Relaxed surfaces of TiPdSn (F-43m)

Miller indices refer to the conventional cell with roughly a = 6.2 Å. A slab's termination, or an adsorbate's site, needn't be the most stable one. Unless it was free, the lattice is the bulk crystal's, which may come from another functional.

A (110) slab (4 Pd, 4 Sn and 4 Ti atoms), relaxed in RPBE:
12
Lattice="4.4277 0 0 0 6.2618 0 0 0 21.3416" pbc="T T F"
Sn 0 3.3 7.112
Pd 2.214 1.547 7.439
Ti 0 0.013 7.543
Ti 2.214 3.072 9.486
Pd 0 4.655 9.57
Sn 2.214 6.198 9.596
Sn 0 3.067 11.745
Pd 2.214 1.525 11.772
Ti 0 6.203 11.856
Ti 2.214 3.144 13.799
Pd 0 4.678 13.902
Sn 2.214 0.169 14.229

A (110) slab with CO added as an adsorbate (1 C, 1 O, 8 Pd, 8 Sn and 8 Ti atoms), relaxed in RPBE with the first 12 atoms held:
26
Lattice="4.4277 6.2618 0 -4.4277 6.2618 0 0 0 21.3416" pbc="T T F"
Sn 0 3.3 5.862
Sn 0 9.562 5.862
Pd -2.214 7.809 6.189
Pd 2.214 7.809 6.189
Ti 0 0.013 6.293
Ti 0 6.275 6.293
Ti -2.214 9.334 8.236
Ti 2.214 9.334 8.236
Pd 0 4.655 8.32
Sn -2.214 6.198 8.346
Sn 2.214 6.198 8.346
Pd 0 10.917 8.32
Sn 0 3.052 10.488
Pd -2.209 7.779 10.515
Pd 2.208 7.785 10.516
Sn -0.006 9.332 10.488
Ti 0.009 6.199 10.596
Ti 0.001 12.463 10.625
Ti 2.214 9.38 12.548
Ti 2.22 3.145 12.606
Pd -0.011 4.68 12.634
Pd -0.013 10.882 12.701
Sn -2.233 6.346 12.887
Sn 2.209 6.407 12.951
C -1.016 9.192 14.32
O -0.457 9.071 15.341

A (110) slab with CO added as an adsorbate (1 C, 1 O, 8 Pd, 8 Sn and 8 Ti atoms), relaxed in RPBE with the first 12 atoms held:
26
Lattice="4.4277 6.2618 0 -4.4277 6.2618 0 0 0 21.3416" pbc="T T F"
Sn 0 3.3 5.862
Sn 0 9.562 5.862
Pd -2.214 7.809 6.189
Pd 2.214 7.809 6.189
Ti 0 0.013 6.293
Ti 0 6.275 6.293
Ti -2.214 9.334 8.236
Ti 2.214 9.334 8.236
Pd 0 4.655 8.32
Sn -2.214 6.198 8.346
Sn 2.214 6.198 8.346
Pd 0 10.917 8.32
Sn 0.008 3.075 10.462
Ti 0.018 6.272 10.548
Pd -2.248 7.766 10.54
Pd 2.232 7.793 10.505
Sn -0.026 9.315 10.524
Ti -0.013 12.423 10.625
Pd 0.007 4.787 12.595
Ti -2.124 3.033 12.658
Ti 2.086 2.987 12.725
Pd -0.069 10.831 12.708
Sn -2.289 6.226 12.848
Sn 2.256 6.335 12.872
C -0.378 2.858 13.675
O 0.705 2.64 14.26

A (110) slab with CO added as an adsorbate (1 C, 1 O, 8 Pd, 8 Sn and 8 Ti atoms), relaxed in RPBE with the first 12 atoms held:
26
Lattice="4.4277 6.2618 0 -4.4277 6.2618 0 0 0 21.3416" pbc="T T F"
Sn 0 3.3 5.862
Sn 0 9.562 5.862
Pd -2.214 7.809 6.189
Pd 2.214 7.809 6.189
Ti 0 0.013 6.293
Ti 0 6.275 6.293
Ti -2.214 9.334 8.236
Ti 2.214 9.334 8.236
Pd 0 4.655 8.32
Sn -2.214 6.198 8.346
Sn 2.214 6.198 8.346
Pd 0 10.917 8.32
Sn 0.01 3.072 10.506
Pd -2.214 7.771 10.493
Pd 2.214 7.802 10.515
Sn -0.01 9.334 10.506
Ti 0.003 6.206 10.61
Ti -0.003 12.467 10.61
Ti -2.214 3.139 12.557
Ti 2.214 3.214 12.583
Pd -0.012 4.697 12.678
Pd 0.012 10.959 12.678
Sn -2.214 6.426 12.903
Sn 2.214 6.444 12.968
C -2.214 9.164 14.658
O -2.214 9.058 15.817
